Relaxed point defects in Al2GaN3 (Cmc21)

Each is one defect in a periodic cell, named by the atoms that it adds and removes. Nearby atoms may have rearranged, and its site needn't be the most stable one. Unless it was free, the lattice is the bulk crystal's, which may come from another functional.

One Al vacancy (Al31Ga16N48, charge -2, atomic moments summing to 0.7 μB), loosely relaxed in r2SCAN:
95
Lattice="0 10.8402 0 -9.3913 5.4201 0 0 5.4201 10.1125" pbc="T T T"
Al -6.278 3.629 0
Al -7.811 11.743 0.004
Ga -9.371 14.495 0.005
N -4.688 9.909 0.547
N -0.171 1.843 0.6
N -4.681 4.465 0.558
N -1.606 4.552 0.623
N -3.058 7.248 0.623
N -0.001 7.165 0.561
N -7.773 9.971 0.633
N -1.62 9.957 0.628
N -6.291 12.665 0.63
N -3.111 12.671 0.622
N -6.133 7.333 0.678
N -7.788 15.193 0.706
Ga -4.695 4.502 2.514
Al -1.566 4.516 2.513
Ga -9.366 7.194 2.469
Al -6.27 7.217 2.484
Al -3.123 7.224 2.509
Al -7.809 9.941 2.532
Ga -4.707 9.911 2.506
Al -1.575 9.94 2.519
Ga -9.382 12.636 2.524
Al -3.11 12.644 2.513
Al -6.273 12.657 2.53
Al -7.815 15.367 2.512
N -4.686 6.357 3.106
N -9.387 9.076 3.089
N -0.01 9.08 3.106
N -4.69 11.783 3.082
N -3.08 3.58 3.152
N -7.777 6.296 3.168
N -1.61 6.291 3.154
N -6.302 9.003 3.168
N -3.09 9.001 3.153
N -7.779 11.718 3.183
N -1.609 11.708 3.164
N -6.29 14.43 3.174
Ga -4.692 6.337 5.05
Al -1.574 6.323 5.048
Ga -9.385 9.042 5.039
Al -3.119 9.03 5.047
Al -1.57 11.739 5.047
Ga -4.689 11.759 5.042
Al -3.113 14.45 5.046
Al -7.812 17.16 5.046
Al -6.271 9.023 5.05
Ga -0.003 9.046 5.055
Al -7.812 11.742 5.122
Al -6.26 14.454 5.055
N -0.022 7.196 5.606
N -4.692 9.89 5.615
N -4.682 15.316 5.622
N -9.389 18.016 5.621
N -1.605 4.543 5.681
N -6.299 7.248 5.69
N -3.088 7.258 5.684
N -7.783 9.932 5.672
N -1.614 9.969 5.689
N -6.267 12.69 5.668
N -3.077 12.676 5.682
N -7.779 15.386 5.687
Al -3.117 7.235 7.578
Ga -4.702 9.932 7.582
Al -1.573 9.943 7.584
Al -7.817 9.963 7.597
Ga -9.371 12.624 7.617
Al -6.28 12.65 7.597
Al -3.116 12.651 7.58
Ga -4.692 15.346 7.583
Al -7.812 15.358 7.583
Al -1.568 15.364 7.58
Ga -9.388 18.059 7.583
Al -6.271 18.077 7.583
N -7.786 11.731 7.975
N -0.001 9.094 8.139
N -4.682 11.79 8.134
N -0.004 14.495 8.143
N -4.695 17.216 8.135
N -1.624 6.293 8.203
N -6.299 9.004 8.21
N -3.086 9.009 8.21
N -1.604 11.719 8.208
N -6.294 14.442 8.204
N -3.083 14.426 8.209
N -7.78 17.138 8.214
Al -3.11 9.027 10.111
Al -1.568 11.738 10.108
Ga -4.72 11.764 10.109
Ga -9.367 14.444 10.106
Al -6.272 14.421 10.107
Al -3.123 14.439 10.111
Ga -4.7 17.18 10.103
Al -1.585 17.151 10.099

One interstitial N atom (Al32Ga16N49, charge +1, atomic moments summing to 1.5 μB), loosely relaxed in r2SCAN:
97
Lattice="0 10.8402 0 -9.3913 5.4201 0 0 5.4201 10.1125" pbc="T T T"
N -0.015 1.245 0.219
N -4.682 4.46 0.556
N -1.642 4.606 0.647
N -6.319 7.234 0.615
N -3.115 7.242 0.639
N -0.001 7.184 0.556
N -4.707 9.879 0.556
N -1.651 9.881 0.626
N -7.741 10.039 0.647
N -6.276 12.668 0.64
N -3.077 12.655 0.617
N -7.745 15.306 0.629
N -9.338 7.708 0.955
Ga -4.693 4.506 2.518
Al -6.283 7.231 2.52
Al -3.129 7.238 2.535
Ga 0.001 7.22 2.525
Ga -4.697 9.925 2.518
Al -1.579 9.934 2.524
Al -6.262 12.66 2.536
Al -3.109 12.652 2.52
Al -7.812 15.353 2.527
Al -1.584 4.55 2.556
Al -7.804 9.974 2.555
Ga -9.385 7.291 2.876
N -3.087 3.585 3.148
N -4.707 6.37 3.078
N -6.304 9.005 3.148
N -0.001 9.084 3.086
N -4.685 11.79 3.078
N 0.001 3.755 3.189
N -7.782 6.29 3.18
N -1.612 6.322 3.166
N -3.095 9.016 3.155
N -7.779 11.744 3.17
N -1.603 11.715 3.172
N -6.296 14.436 3.156
Ga -4.699 6.335 5.037
Al -6.265 9.026 5.045
Al -3.124 9.032 5.044
Ga -4.694 11.754 5.037
Al -3.127 14.446 5.044
Al -6.268 14.452 5.045
Ga 0 3.68 5.122
Al -1.583 6.333 5.062
Ga 0 9.041 5.05
Al -1.594 11.726 5.079
Al -7.809 11.753 5.064
Al -7.795 17.144 5.083
N -0.001 7.184 5.641
N -4.695 9.894 5.61
N 0.001 12.607 5.595
N -4.696 15.315 5.61
N -1.629 4.551 5.685
N -6.297 7.253 5.685
N -3.104 7.261 5.668
N -7.763 9.97 5.686
N -1.605 9.954 5.69
N -6.287 12.681 5.669
N -3.093 12.672 5.683
N -7.786 15.372 5.692
Al -3.149 7.235 7.547
Al -6.246 12.657 7.549
Ga -0.003 7.19 7.605
Al -7.796 9.912 7.557
Ga -4.691 9.918 7.568
Al -1.585 9.936 7.575
Al -3.125 12.643 7.571
Ga -0.001 12.628 7.573
Ga -4.702 15.339 7.568
Al -1.597 15.331 7.555
Al -7.808 15.356 7.576
Al -6.268 18.064 7.573
N -1.657 6.268 8.149
N -7.74 11.69 8.149
N -4.692 11.778 8.144
N -0.001 14.5 8.13
N -4.702 17.198 8.145
N -6.289 8.993 8.212
N -3.085 8.998 8.21
N -0.001 9.075 8.175
N -1.607 11.716 8.209
N -6.308 14.42 8.212
N -3.104 14.411 8.21
N -7.786 17.137 8.21
Al -7.627 11.566 9.992
Al -1.78 16.981 9.992
Al -3.109 9.023 10.101
Ga -4.68 11.738 10.102
Al -1.599 11.785 10.107
Al -6.283 14.446 10.103
Al -3.164 14.402 10.101
Ga -0.001 14.456 10.095
Ga -9.385 14.79 10.074
Al -7.79 17.211 10.107
Ga -4.716 17.159 10.104
Al -6.229 19.827 10.103

One interstitial N atom (Al32Ga16N49, charge +3), loosely relaxed in r2SCAN:
97
Lattice="0 10.8402 0 -9.3913 5.4201 0 0 5.4201 10.1125" pbc="T T T"
Al -3.151 8.977 0.004
Al -6.229 14.388 0.002
N -0.478 2.025 0.258
N -4.694 4.46 0.568
N -1.639 4.574 0.64
N -4.699 9.875 0.565
N -1.618 9.934 0.624
N -7.767 9.976 0.627
N -9.39 12.598 0.553
N -3.148 12.667 0.647
N -7.764 15.318 0.645
N -6.249 7.248 0.652
N -3.086 7.239 0.652
N -6.304 12.656 0.653
N -8.999 6.948 0.818
Ga -4.688 4.484 2.537
Al -7.803 9.937 2.541
Ga -4.694 9.904 2.533
Al -1.572 9.915 2.533
Ga -9.385 12.621 2.528
Al -1.578 4.518 2.554
Al -6.234 7.221 2.558
Al -3.11 7.216 2.553
Al -6.264 12.632 2.553
Al -3.137 12.641 2.552
Al -7.801 15.319 2.554
N -4.679 6.343 3.095
Ga -9.369 7.19 3.106
N -3.085 8.997 3.149
N -9.383 9.075 3.1
N -4.693 11.763 3.094
N -9.388 14.487 3.085
N -3.077 3.571 3.155
N -7.728 6.254 3.205
N -1.593 6.287 3.162
N -6.306 8.991 3.156
N -7.784 11.705 3.157
N -1.625 11.691 3.175
N -6.289 14.407 3.161
Al -3.124 9.015 5.039
Al -7.806 11.736 5.048
Ga -9.388 14.45 5.047
Ga -4.68 6.318 5.051
Al -1.57 6.318 5.051
Al -6.256 9.019 5.053
Ga -9.382 9.101 5.104
Ga -4.699 11.739 5.052
Al -1.623 11.703 5.098
Al -6.254 14.427 5.051
Al -3.124 14.437 5.05
Al -7.754 17.118 5.12
N -9.384 18.009 5.545
N -4.687 9.881 5.618
N -9.382 12.59 5.636
N -4.69 15.301 5.619
N -1.613 4.54 5.68
N -6.278 7.248 5.697
N -3.082 7.245 5.67
N -1.606 9.936 5.681
N -7.764 9.962 5.687
N -6.297 12.658 5.681
N -3.098 12.667 5.693
N -7.775 15.348 5.687
Al -3.147 7.244 7.537
Al -1.609 9.933 7.55
Al -7.8 9.908 7.561
Ga -4.694 9.91 7.567
Ga -9.376 12.615 7.567
Al -3.127 12.646 7.576
Al -6.245 12.653 7.553
Al -7.771 15.349 7.557
Ga -4.686 15.33 7.567
Al -1.579 15.317 7.552
Ga -9.386 18.037 7.561
Al -6.256 18.067 7.579
N -9.387 14.502 8.117
N -9.386 19.904 8.122
N -1.621 6.279 8.175
N -6.295 8.996 8.229
N -3.085 8.991 8.218
N -7.769 11.698 8.217
N -1.603 11.705 8.202
N -4.694 11.771 8.155
N -6.293 14.41 8.215
N -3.085 14.416 8.228
N -7.78 17.124 8.202
N -4.688 17.194 8.155
Ga -0.009 9.502 9.959
Al -7.434 11.52 10.006
Al -1.98 16.953 9.958
Al -3.138 9.023 10.098
Ga -4.623 11.726 10.103
Al -1.592 11.792 10.099
Al -6.261 14.435 10.095
Ga -0.001 14.45 10.078
Ga -4.773 17.138 10.104
Al -7.797 17.199 10.103

One interstitial N atom (Al32Ga16N49, charge -1), relaxed in r2SCAN:
97
Lattice="0 10.8402 0 -9.3913 5.4201 0 0 5.4201 10.1125" pbc="T T T"
Al -3.142 3.572 0.005
Al -7.805 6.345 0.023
Al -1.552 6.288 0
Al -6.25 8.996 0.048
Ga -4.732 11.708 0.021
Al -1.634 11.655 0.003
Ga -9.382 14.481 0.006
N -0.082 1.608 0.563
N -4.667 4.465 0.571
N -1.641 4.518 0.636
N -6.204 7.161 0.627
N -3.048 7.213 0.635
N -4.602 9.835 0.559
N -1.606 9.903 0.64
N -9.388 12.608 0.562
N -3.105 12.64 0.632
N -6.243 12.794 0.63
N -7.775 15.387 0.633
N -7.977 9.117 0.775
N -7.229 10.447 0.78
Ga -0.003 1.806 2.508
Ga -4.707 4.484 2.53
Al -1.58 4.502 2.539
Al -6.268 7.223 2.512
Al -3.12 7.213 2.527
Al -7.792 9.909 2.505
Ga -4.708 9.897 2.508
Al -1.579 9.922 2.531
Ga -9.382 12.609 2.538
Al -6.299 12.626 2.515
Al -3.133 12.63 2.526
Al -7.817 15.355 2.529
N -0.025 3.659 3.138
N -4.692 6.347 3.104
N 0 9.066 3.099
N -4.713 11.769 3.087
N -3.099 3.567 3.165
N -7.788 6.292 3.16
N -1.614 6.282 3.164
N -6.28 8.976 3.193
N -3.086 8.984 3.166
N -7.804 11.715 3.212
N -1.62 11.7 3.157
N -6.314 14.415 3.178
Al -3.131 9.013 5.048
Ga -4.714 11.745 5.047
Al -1.587 11.728 5.039
Ga -0.012 3.623 5.06
Ga -4.705 6.321 5.056
Al -1.587 6.304 5.057
Al -6.275 9.016 5.06
Ga -0.005 9.035 5.062
Al -7.826 11.729 5.074
Al -6.285 14.436 5.069
Al -3.132 14.435 5.058
Al -7.824 17.152 5.056
N -0.017 7.166 5.633
N -4.699 9.881 5.624
N -0.014 12.59 5.619
N -4.705 15.296 5.635
N -1.625 4.532 5.698
N -6.309 7.241 5.696
N -3.098 7.24 5.695
N -7.79 9.951 5.706
N -1.623 9.954 5.678
N -6.31 12.663 5.713
N -3.097 12.657 5.682
N -7.794 15.377 5.711
Al -3.136 7.21 7.589
Ga -0.018 7.182 7.583
Al -7.818 9.939 7.592
Ga -4.694 9.916 7.573
Al -1.597 9.928 7.564
Al -6.273 12.646 7.61
Al -3.12 12.631 7.573
Ga -0.016 12.629 7.569
Ga -4.709 15.322 7.605
Al -1.589 15.342 7.581
Al -7.826 15.353 7.62
Al -6.27 18.07 7.581
N -0.037 9.057 8.12
N -4.686 11.773 8.141
N -0.006 14.494 8.149
N -1.633 6.267 8.217
N -6.302 9.012 8.212
N -3.096 8.987 8.218
N -7.792 11.714 8.228
N -1.61 11.697 8.213
N -6.314 14.417 8.243
N -3.086 14.396 8.21
N -7.799 17.156 8.199
N -4.711 17.191 8.157
Ga -0.182 8.874 10.052
Al -6.242 9.092 10.107
Ga -4.64 11.724 10.108
Al -3.084 14.39 10.108
Al -7.761 17.343 10.069

One interstitial N atom (Al32Ga16N49, charge -3), loosely relaxed in r2SCAN:
97
Lattice="0 10.8402 0 -9.3913 5.4201 0 0 5.4201 10.1125" pbc="T T T"
Al -3.06 3.549 0.012
Al -6.252 3.7 0.016
Al -1.497 6.303 0.009
Al -3.18 8.967 0.01
Ga -0.016 9.145 0.021
Ga -4.782 11.732 0.018
Al -7.804 6.508 0.138
Al -6.407 8.939 0.124
Ga -9.259 8.971 0.103
N -0.262 1.584 0.41
N -5.969 7.071 0.47
N -7.751 10.292 0.487
N -4.614 4.408 0.558
N -1.563 4.521 0.644
N -2.993 7.214 0.632
N -0.001 7.283 0.558
N -4.74 9.864 0.58
N -1.693 9.907 0.632
N -3.168 12.626 0.63
N -6.296 12.782 0.637
N -7.78 15.448 0.66
N -7.785 8.118 1.325
Ga -9.299 7.259 2.384
Al -6.381 7.297 2.368
Al -7.81 9.778 2.355
Ga -4.714 4.518 2.512
Al -1.58 4.524 2.542
Al -3.136 7.222 2.518
Ga -4.698 9.924 2.54
Al -1.576 9.946 2.519
Ga -9.37 12.608 2.523
Al -6.295 12.636 2.528
Al -3.115 12.642 2.522
Al -7.817 15.363 2.555
N -4.731 6.381 3.067
N -0.007 9.062 3.105
N -1.602 11.716 3.144
N -4.698 11.8 3.101
N -3.108 3.589 3.153
N -0.059 3.692 3.158
N -7.778 6.232 3.237
N -1.619 6.305 3.171
N -6.236 9.043 3.228
N -3.076 9 3.16
N -7.786 11.671 3.158
N -6.307 14.41 3.183
Ga 0.001 3.639 5.05
Ga -4.726 6.344 5.006
Al -3.113 9.03 5.043
Al -7.819 11.72 5.05
Al -1.556 11.744 5.016
Al -3.13 14.454 5.04
Al -1.583 6.318 5.066
Al -6.267 9.042 5.059
Ga -4.701 11.759 5.063
Al -6.285 14.443 5.081
Ga -9.378 14.458 5.075
Al -7.814 17.154 5.077
N -0.007 7.169 5.646
N -4.677 9.888 5.628
N -0.006 12.612 5.629
N -4.704 15.314 5.631
N -1.631 4.54 5.695
N -6.298 7.268 5.699
N -3.11 7.256 5.673
N -7.782 9.964 5.732
N -1.603 9.968 5.696
N -6.306 12.664 5.717
N -3.07 12.679 5.664
N -7.785 15.379 5.745
Al -3.155 7.22 7.56
Ga -4.669 9.904 7.568
Al -1.548 9.928 7.602
Al -7.819 9.987 7.625
Al -3.092 12.638 7.551
Ga -0.01 12.671 7.567
Ga -4.736 15.328 7.611
Al -1.608 15.345 7.57
Al -6.272 18.105 7.571
Ga -0.017 7.2 7.656
Al -6.262 12.642 7.651
Al -7.816 15.379 7.664
N -4.633 11.753 8.067
N -1.687 6.26 8.155
N -6.296 9.037 8.226
N -3.067 8.983 8.216
N -1.587 11.713 8.217
N -3.111 14.4 8.215
N -9.385 14.491 8.18
N -0.016 14.534 8.157
N -7.793 17.218 8.162
N -4.727 17.209 8.153
N -7.788 11.742 8.267
N -6.318 14.417 8.253
Ga -4.492 11.645 10.026
Al -7.812 17.367 10.048
Al -1.752 17.056 10.05

One interstitial N atom (Al32Ga16N49, charge +2, atomic moments summing to 0.7 μB), loosely relaxed in r2SCAN:
97
Lattice="0 10.8402 0 -9.3913 5.4201 0 0 5.4201 10.1125" pbc="T T T"
N -0.472 2.05 0.273
N -4.694 4.458 0.564
N -1.663 4.611 0.637
N -6.238 7.233 0.646
N -3.089 7.264 0.645
N -4.704 9.876 0.561
N -7.792 9.96 0.623
N -1.607 9.962 0.613
N -9.389 12.601 0.551
N -6.299 12.64 0.646
N -3.143 12.666 0.637
N -7.741 15.292 0.643
N -8.942 6.997 0.893
Ga -4.691 4.488 2.53
Al -1.588 4.527 2.542
Al -3.109 7.222 2.543
Al -7.806 9.929 2.534
Ga -4.69 9.911 2.525
Al -1.567 9.929 2.523
Ga -9.385 12.624 2.522
Al -6.264 12.625 2.545
Al -3.125 12.64 2.538
Al -7.793 15.315 2.547
Al -6.24 7.215 2.552
Ga -9.345 7.198 3.008
N 0 3.663 3.107
N -4.679 6.348 3.095
N -3.081 9.004 3.145
N -4.687 11.768 3.095
N -9.387 14.49 3.086
N -3.084 3.571 3.15
N -7.726 6.245 3.225
N -1.593 6.294 3.163
N -6.3 8.99 3.152
N -7.787 11.699 3.157
N -1.601 11.703 3.175
N -6.284 14.399 3.164
Al -3.123 9.015 5.035
Al -3.123 14.432 5.045
Ga -4.684 6.316 5.052
Al -1.574 6.316 5.054
Al -6.262 9.016 5.051
Ga -9.386 9.084 5.097
Al -7.807 11.731 5.051
Ga -4.699 11.736 5.053
Al -1.608 11.711 5.092
Ga -9.388 14.449 5.051
Al -6.257 14.421 5.054
Al -7.762 17.118 5.125
N -4.69 9.877 5.615
N -9.383 12.589 5.631
N -4.691 15.295 5.618
N -9.382 18.006 5.569
N -1.614 4.532 5.672
N -6.279 7.246 5.7
N -3.09 7.245 5.667
N -1.607 9.94 5.677
N -7.77 9.957 5.688
N -6.297 12.653 5.69
N -3.099 12.662 5.689
N -7.774 15.345 5.694
Al -3.145 7.232 7.54
Al -1.585 15.318 7.548
Al -7.805 9.91 7.569
Ga -4.693 9.91 7.569
Al -1.603 9.936 7.552
Ga -9.39 12.61 7.574
Al -6.257 12.642 7.569
Al -3.126 12.641 7.576
Al -7.788 15.347 7.569
Ga -4.693 15.327 7.571
Ga -9.388 18.036 7.569
Al -6.261 18.061 7.583
N -1.635 6.264 8.147
N -0.004 9.081 8.122
N -4.694 17.19 8.148
N -9.389 19.903 8.126
N -6.294 8.992 8.219
N -3.085 8.99 8.21
N -7.777 11.693 8.236
N -1.605 11.708 8.203
N -4.693 11.769 8.152
N -6.301 14.406 8.217
N -3.092 14.412 8.217
N -7.784 17.123 8.207
Ga -0.052 9.405 10.003
Al -1.863 17.033 9.964
Al -3.135 9.026 10.098
Al -7.501 11.533 10.052
Ga -4.628 11.731 10.105
Al -1.598 11.796 10.101
Al -6.27 14.427 10.102
Al -3.14 14.424 10.108
Ga -4.75 17.141 10.101
Al -7.803 17.18 10.106
Al -6.228 19.801 10.109
Ga -9.384 19.876 10.084

One interstitial N atom (Al32Ga16N49, charge -2, atomic moments summing to 0.8 μB), loosely relaxed in r2SCAN:
97
Lattice="0 10.8402 0 -9.3913 5.4201 0 0 5.4201 10.1125" pbc="T T T"
Al -3.09 3.559 0.007
Al -6.274 3.684 0.015
Al -1.519 6.323 0.004
Ga -9.347 9.023 0.03
Al -3.176 8.994 0.01
Ga -0.023 9.134 0.016
Ga -4.775 11.744 0.013
Al -7.819 6.481 0.111
Al -6.392 8.966 0.091
N -0.253 1.688 0.465
N -5.977 7.084 0.515
N -7.84 10.233 0.519
N -4.645 4.414 0.563
N -1.606 4.545 0.631
N -3.01 7.237 0.638
N -0.013 7.279 0.56
N -4.751 9.877 0.578
N -1.68 9.94 0.632
N -3.17 12.639 0.632
N -6.318 12.753 0.634
N -7.795 15.452 0.658
N -7.634 8.03 1.253
Ga -9.322 7.214 2.427
Al -7.778 9.808 2.387
Ga -4.704 4.508 2.52
Al -1.569 4.518 2.525
Al -3.124 7.22 2.526
Al -6.323 7.26 2.452
Ga -4.69 9.924 2.542
Al -1.576 9.941 2.523
Ga -9.368 12.608 2.523
Al -6.288 12.636 2.528
Al -3.115 12.642 2.524
Al -7.816 15.358 2.553
N -0.015 3.659 3.095
N -4.707 6.366 3.091
N -0.003 9.06 3.102
N -4.696 11.798 3.102
N -3.091 3.585 3.153
N -7.777 6.235 3.235
N -1.606 6.293 3.166
N -6.233 9.034 3.231
N -3.075 8.997 3.161
N -7.778 11.668 3.156
N -1.604 11.71 3.15
N -6.303 14.41 3.178
Ga -4.714 6.338 5.031
Al -3.113 9.028 5.047
Ga -9.378 9.051 5.026
Al -7.814 11.721 5.048
Al -1.562 11.742 5.025
Al -3.123 14.45 5.042
Al -1.575 6.315 5.059
Al -6.263 9.041 5.07
Ga -4.699 11.759 5.063
Al -6.279 14.44 5.077
Ga -9.381 14.459 5.068
Al -7.813 17.151 5.082
N -0.001 7.17 5.637
N -4.676 9.891 5.632
N -0.003 12.612 5.623
N -4.7 15.308 5.634
N -1.612 4.534 5.681
N -6.297 7.264 5.701
N -3.098 7.252 5.677
N -7.784 9.963 5.723
N -1.603 9.967 5.689
N -6.305 12.664 5.719
N -3.074 12.677 5.672
N -7.781 15.375 5.732
Al -3.148 7.222 7.564
Ga -0.017 7.204 7.626
Ga -4.679 9.909 7.572
Al -1.567 9.937 7.589
Al -7.824 9.982 7.619
Al -6.267 12.645 7.644
Al -3.101 12.648 7.558
Ga -0.012 12.669 7.566
Ga -4.732 15.332 7.609
Al -7.821 15.376 7.636
Al -1.601 15.351 7.568
Al -6.276 18.1 7.577
N -4.648 11.763 8.097
N -1.668 6.271 8.172
N -6.304 9.035 8.226
N -3.078 8.989 8.216
N -0.007 9.078 8.152
N -1.596 11.719 8.215
N -3.109 14.412 8.217
N -0.016 14.531 8.156
N -7.796 17.2 8.173
N -4.724 17.21 8.153
N -7.796 11.745 8.269
N -6.326 14.422 8.254
Ga -4.492 11.648 10.045
Al -1.728 17.097 10.066
Al -7.838 17.33 10.058

One interstitial Ga atom (Al32Ga17N48, charge +3), loosely relaxed in r2SCAN:
97
Lattice="0 10.8402 0 -9.3913 5.4201 0 0 5.4201 10.1125" pbc="T T T"
Al -3.173 3.615 0.005
Al -1.61 6.365 0.006
Al -3.075 9.048 0.008
Ga -4.659 11.792 0.008
Al -6.259 14.397 0
Al -6.092 9.124 0.15
Al -7.791 6.097 0.198
Ga -0.196 3.765 0.287
N -9.328 7.214 0.521
N -4.733 4.481 0.568
N -0.006 7.142 0.569
N -6.35 7.282 0.595
N -3.116 7.284 0.636
N -7.78 9.917 0.601
N -4.589 9.954 0.62
N -1.565 9.975 0.634
N -6.288 12.634 0.631
N -3.053 12.698 0.642
N -1.743 4.62 0.702
N -7.786 15.235 0.691
Ga -4.709 4.501 2.531
Al -3.128 7.246 2.536
Ga -0.011 7.202 2.53
Al -1.564 9.937 2.533
Al -6.258 12.641 2.528
Al -3.114 12.661 2.542
Ga -0.003 1.786 2.576
Al -1.641 4.551 2.608
Al -6.267 7.237 2.554
Al -7.805 9.944 2.554
Ga -4.646 9.945 2.591
Al -7.814 15.298 2.584
N -0.017 3.671 3.047
N -7.781 6.28 3.115
N -4.703 6.368 3.083
N -6.291 9.016 3.142
N -0.009 9.059 3.103
N -7.782 11.712 3.138
N -4.684 11.797 3.102
N -3.117 3.585 3.187
N -1.623 6.316 3.168
N -3.067 9.009 3.181
N -1.599 11.716 3.157
N -6.291 14.407 3.17
Al -1.605 6.315 5.039
Ga -0.01 9.048 5.038
Al -7.807 11.735 5.022
Ga -4.669 11.752 5.046
Al -6.26 14.442 5.042
Al -7.808 17.177 5.025
Ga -0.005 3.638 5.053
Ga -4.699 6.339 5.052
Al -6.262 9.039 5.057
Al -3.104 9.024 5.071
Al -1.569 11.734 5.063
Al -3.132 14.438 5.072
N -0.004 7.171 5.576
N -4.685 9.892 5.619
N -4.71 15.308 5.649
N -7.78 15.391 5.645
N -9.382 18.031 5.601
N -1.612 4.542 5.682
N -3.095 7.249 5.698
N -6.304 7.26 5.675
N -7.783 9.979 5.692
N -1.585 9.956 5.722
N -6.298 12.666 5.668
N -3.077 12.666 5.698
Ga -0.138 7.129 7.45
Al -6.169 12.595 7.499
Al -7.808 15.478 7.483
Al -3.144 7.229 7.581
Al -7.814 9.929 7.582
Ga -4.676 9.908 7.571
Al -1.578 9.945 7.606
Al -3.095 12.641 7.581
Ga -0.004 12.652 7.564
Al -1.589 15.34 7.574
Ga -4.663 15.366 7.582
Al -6.267 18.094 7.569
N -4.664 11.77 8.148
N -1.64 6.275 8.216
N -6.3 9.024 8.219
N -3.074 8.997 8.232
N -1.587 11.712 8.231
N -3.101 14.418 8.227
N -9.334 14.463 8.188
N 0 14.513 8.153
N -7.783 17.167 8.204
N -4.712 17.204 8.163
N -7.783 11.771 8.28
N -6.366 14.39 8.273
Ga -7.923 13.536 9.164
Ga -4.678 11.749 10.096
Ga -0.017 14.413 10.109
Al -7.812 17.168 10.092
Al -1.574 17.159 10.103

One interstitial Ga atom (Al32Ga17N48, charge +1), loosely relaxed in r2SCAN:
97
Lattice="0 10.8402 0 -9.3913 5.4201 0 0 5.4201 10.1125" pbc="T T T"
Al -6.256 3.618 0
Al -3.12 3.621 0.013
Al -7.815 6.302 0.009
Ga -4.724 6.347 0.011
Al -6.271 9.042 0.013
Al -3.134 9.038 0
Al -1.575 11.722 0.009
Ga -4.667 11.767 0.011
N 0.001 1.748 0.574
N -4.687 4.482 0.57
N -1.565 4.621 0.618
N -6.329 7.271 0.642
N -3.1 7.261 0.631
N -4.703 9.902 0.571
N -1.603 9.944 0.635
N -7.826 10.04 0.619
N -6.289 12.681 0.631
N -3.061 12.689 0.642
N -7.787 15.364 0.635
Ga 0 5.84 1.258
Ga -4.702 4.499 2.529
Al -6.29 7.216 2.542
Al -3.142 7.222 2.543
Ga -4.688 9.919 2.529
Al -1.573 9.911 2.537
Al -6.247 12.641 2.543
Al -3.099 12.636 2.542
Al -7.816 15.331 2.537
Ga 0.001 1.776 2.557
Al -1.605 4.526 2.658
Al -7.785 9.945 2.657
N 0.001 3.639 3.137
N -4.719 6.358 3.072
Ga 0.001 7.136 3.095
N -4.671 11.778 3.072
N -9.39 14.465 3.116
N -3.103 3.569 3.158
N -7.792 6.271 3.163
N -6.287 8.988 3.158
N -3.096 8.994 3.156
N -1.597 11.691 3.163
N -6.294 14.413 3.156
N -1.782 6.266 3.364
N -7.608 11.685 3.365
Ga -4.685 6.335 5.03
Al -3.135 9.017 5.049
Ga -4.706 11.755 5.03
Al -6.255 14.436 5.049
Ga 0 3.602 5.122
Al -6.253 9.025 5.053
Ga 0.001 9.076 5.091
Al -1.578 11.736 5.07
Al -3.137 14.446 5.053
Al -7.812 17.156 5.07
Al -1.656 6.292 5.194
Al -7.734 11.711 5.194
N 0.001 7.158 5.6
N -6.278 7.256 5.638
N -4.693 9.901 5.623
N 0.001 12.58 5.64
N -3.112 12.677 5.637
N -4.698 15.321 5.623
N -1.628 4.506 5.722
N -7.763 9.925 5.723
N -1.619 9.939 5.654
N -7.77 15.358 5.654
N -3.13 7.277 5.756
N -6.26 12.697 5.757
Al -1.603 9.912 7.522
Al -3.182 12.668 7.501
Al -7.786 15.332 7.522
Al -6.207 18.088 7.501
Al -3.13 7.24 7.627
Ga 0.001 7.184 7.585
Al -7.801 9.926 7.597
Ga -4.689 9.934 7.585
Ga 0.001 12.631 7.644
Al -6.26 12.66 7.627
Al -1.589 15.346 7.597
Ga -4.701 15.353 7.586
N -1.703 11.685 8.026
N -7.687 17.105 8.026
N 0.001 9.078 8.101
N 0 14.543 8.106
N -1.611 6.294 8.222
N -6.287 8.993 8.221
N -3.082 9.012 8.244
N -7.78 11.714 8.223
N -4.703 11.788 8.17
N -6.308 14.432 8.244
N -3.103 14.413 8.221
N -4.687 17.208 8.17
Al -1.751 11.804 9.835
Al -7.638 17.224 9.835
Ga 0 8.956 10.024
N -9.39 17.973 9.998
Ga 0.001 14.482 10.064
